Relaxed structures: Fm-3m LiF(100) on P-4m2 InGaAs2(112) [zincblende (110)]

6 cells of LiF(100) on 1 of InGaAs2(112), with [011] along [1-10]; the film is strained by +4.1% and −1.1% in the plane and −0.8% along its normal. The learned potential PET-MAD placed the film on the substrate, for up to three pairs of terminations. DFT then relaxed up to 6 Å on each side of the interface, with the rest of the substrate held and the rest of the film rigid, and the same atoms of each slab alone.

The interface (22 As, 54 F, 11 Ga, 11 In and 54 Li atoms), relaxed in r2SCAN+rVV10:
152
Lattice="5.8388 0 0 0 8.3214 0 0 0 53.76" pbc="T T F"
As 4.31 1.678 6.962
As 4.081 6.077 7.123
In 5.426 3.92 7.702
Ga 5.42 8.002 7.767
In 2.943 1.801 9.237
Ga 2.927 5.968 9.313
As 1.466 7.96 9.303
As 1.476 3.971 9.472
As 4.37 5.916 11.354
As 4.333 1.921 11.496
Ga 5.822 3.903 11.467
In 5.821 8.094 11.473
As 1.46 3.852 13.443
Ga 2.919 1.857 13.527
In 2.919 6.018 13.527
As 1.46 8.183 13.611
As 4.379 1.804 15.523
In 0 3.969 15.607
Ga 0 8.13 15.607
As 4.379 6.135 15.691
As 1.46 8.077 17.603
In 2.919 1.921 17.687
Ga 2.919 6.082 17.687
As 1.46 4.086 17.771
As 4.379 6.028 19.683
Ga 0 4.033 19.767
In 0 8.194 19.767
As 4.379 2.038 19.851
Ga 2.919 1.985 21.847
As 1.46 3.98 21.763
In 2.919 6.145 21.847
As 1.46 8.311 21.931
As 4.343 1.905 23.867
In 5.814 4.064 23.901
Ga 0.009 8.262 23.943
As 4.393 6.262 24.001
As 1.532 4.203 26.02
Ga 2.951 6.24 26.008
As 1.434 8.174 25.997
In 2.945 1.983 26.097
Ga 5.494 4.167 27.526
In 5.516 8.211 27.978
As 4.098 6.032 28.165
As 4.345 2.2 28.299
F 0.216 8.094 30.393
Li 1.467 1.175 31
Li 4.268 1.252 31.014
F 5.8 5.301 31.021
Li 4.263 6.595 30.97
Li 1.475 6.674 30.962
F 2.995 8.089 31.006
F 2.836 2.547 31.125
F 5.812 2.531 31.086
Li 1.412 3.917 31.112
Li 4.314 3.909 31.052
F 2.845 5.284 31.098
Li 2.911 8.081 32.948
F 1.413 1.108 32.986
F 4.386 1.124 32.987
Li 2.87 2.543 33.018
Li 5.802 2.531 32.995
F 1.41 3.928 33.05
F 4.341 3.924 33.023
Li 2.88 5.306 33.001
Li 5.804 5.317 32.971
F 1.41 6.729 32.964
F 4.388 6.714 32.97
Li 5.819 8.081 33.077
Li 1.436 1.146 34.972
Li 4.345 1.15 34.974
F 2.89 2.526 34.971
F 5.809 2.528 34.978
Li 1.414 3.926 34.976
Li 4.353 3.925 34.967
F 2.891 5.321 34.967
F 5.809 5.32 34.974
Li 1.435 6.695 34.97
Li 4.347 6.692 34.971
F 2.898 8.08 34.96
F 5.815 8.08 34.985
F 1.433 1.15 36.94
F 4.352 1.15 36.94
Li 2.893 2.537 36.94
Li 5.812 2.537 36.94
F 1.433 3.923 36.94
F 4.352 3.923 36.94
Li 2.893 5.31 36.94
Li 5.812 5.31 36.94
F 1.433 6.697 36.94
F 4.352 6.697 36.94
Li 2.893 8.084 36.94
Li 5.812 8.084 36.94
Li 1.433 1.15 38.907
Li 4.352 1.15 38.907
F 2.893 2.537 38.907
F 5.812 2.537 38.907
Li 1.433 3.923 38.907
Li 4.352 3.923 38.907
F 2.893 5.31 38.907
F 5.812 5.31 38.907
Li 1.433 6.697 38.907
Li 4.352 6.697 38.907
F 2.893 8.084 38.907
F 5.812 8.084 38.907
F 1.433 1.15 40.874
F 4.352 1.15 40.874
Li 2.893 2.537 40.874
Li 5.812 2.537 40.874
F 1.433 3.923 40.874
F 4.352 3.923 40.874
Li 2.893 5.31 40.874
Li 5.812 5.31 40.874
F 1.433 6.697 40.874
F 4.352 6.697 40.874
Li 2.893 8.084 40.874
Li 5.812 8.084 40.874
Li 1.433 1.15 42.841
Li 4.352 1.15 42.841
F 2.893 2.537 42.841
F 5.812 2.537 42.841
Li 1.433 3.923 42.841
Li 4.352 3.923 42.841
F 2.893 5.31 42.841
F 5.812 5.31 42.841
Li 1.433 6.697 42.841
Li 4.352 6.697 42.841
F 2.893 8.084 42.841
F 5.812 8.084 42.841
F 1.435 1.149 44.813
F 4.354 1.149 44.813
Li 2.897 2.539 44.824
Li 5.817 2.539 44.824
F 1.435 3.923 44.813
F 4.354 3.923 44.813
Li 2.897 5.312 44.824
Li 5.817 5.312 44.824
F 1.435 6.696 44.813
F 4.354 6.696 44.813
Li 2.897 8.086 44.824
Li 5.817 8.086 44.824
Li 1.434 1.148 46.742
Li 4.353 1.148 46.742
Li 1.434 3.921 46.742
Li 4.353 3.921 46.742
Li 1.434 6.695 46.742
Li 4.353 6.695 46.742
F 2.897 2.536 46.823
F 5.816 2.536 46.823
F 2.897 5.31 46.823
F 5.816 5.31 46.823
F 2.897 8.084 46.823
F 5.816 8.084 46.823

The strained slab of Fm-3m LiF(100) alone (54 F and 54 Li atoms), relaxed in r2SCAN+rVV10:
108
Lattice="5.8388 0 0 0 8.3214 0 0 0 30.24" pbc="T T F"
F 2.897 2.54 7.22
F 5.816 2.541 7.22
F 2.897 5.314 7.221
F 5.817 5.315 7.221
F 2.897 8.088 7.22
F 5.816 8.088 7.22
Li 1.433 1.151 7.279
Li 4.352 1.151 7.28
Li 1.435 3.926 7.28
Li 4.354 3.924 7.28
Li 1.435 6.698 7.28
Li 4.354 6.699 7.28
F 1.437 1.154 9.215
F 4.356 1.154 9.215
Li 2.894 2.539 9.204
Li 5.815 2.541 9.203
F 1.437 3.928 9.215
F 4.356 3.928 9.215
Li 2.895 5.314 9.203
Li 5.813 5.315 9.203
F 1.437 6.702 9.215
F 4.356 6.701 9.215
Li 2.894 8.087 9.203
Li 5.815 8.09 9.202
Li 1.434 1.155 11.185
Li 4.355 1.15 11.185
F 2.895 2.542 11.184
F 5.816 2.542 11.184
Li 1.434 3.927 11.184
Li 4.353 3.927 11.184
F 2.896 5.316 11.184
F 5.815 5.316 11.184
Li 1.433 6.701 11.184
Li 4.353 6.7 11.185
F 2.896 8.089 11.184
F 5.815 8.09 11.184
F 1.435 1.155 13.155
F 4.354 1.155 13.155
Li 2.894 2.542 13.155
Li 5.814 2.542 13.155
F 1.435 3.929 13.155
F 4.354 3.929 13.155
Li 2.894 5.316 13.155
Li 5.814 5.316 13.155
F 1.435 6.703 13.155
F 4.354 6.703 13.155
Li 2.894 8.09 13.155
Li 5.814 8.09 13.155
Li 1.435 1.155 15.122
Li 4.354 1.155 15.122
F 2.894 2.542 15.122
F 5.814 2.542 15.122
Li 1.435 3.929 15.122
Li 4.354 3.929 15.122
F 2.894 5.316 15.122
F 5.814 5.316 15.122
Li 1.435 6.703 15.122
Li 4.354 6.703 15.122
F 2.894 8.09 15.122
F 5.814 8.09 15.122
F 1.435 1.155 17.09
F 4.354 1.155 17.09
Li 2.894 2.542 17.09
Li 5.814 2.542 17.09
F 1.435 3.929 17.09
F 4.354 3.929 17.09
Li 2.894 5.316 17.09
Li 5.814 5.316 17.09
F 1.435 6.703 17.09
F 4.354 6.703 17.09
Li 2.894 8.09 17.09
Li 5.814 8.09 17.09
Li 1.435 1.155 19.057
Li 4.354 1.155 19.057
F 2.894 2.542 19.057
F 5.814 2.542 19.057
Li 1.435 3.929 19.057
Li 4.354 3.929 19.057
F 2.894 5.316 19.057
F 5.814 5.316 19.057
Li 1.435 6.703 19.057
Li 4.354 6.703 19.057
F 2.894 8.09 19.057
F 5.814 8.09 19.057
F 1.436 1.155 21.028
F 4.356 1.155 21.028
Li 2.899 2.545 21.039
Li 5.818 2.545 21.039
F 1.436 3.928 21.028
F 4.356 3.928 21.028
Li 2.899 5.318 21.039
Li 5.818 5.318 21.039
F 1.436 6.702 21.028
F 4.356 6.702 21.028
Li 2.899 8.092 21.039
Li 5.818 8.092 21.039
Li 1.435 1.153 22.958
Li 4.355 1.153 22.958
F 2.899 2.542 23.038
F 5.818 2.542 23.038
Li 1.435 3.927 22.958
Li 4.355 3.927 22.958
F 2.899 5.316 23.038
F 5.818 5.316 23.038
Li 1.435 6.701 22.958
Li 4.355 6.701 22.958
F 2.899 8.09 23.038
F 5.818 8.09 23.038
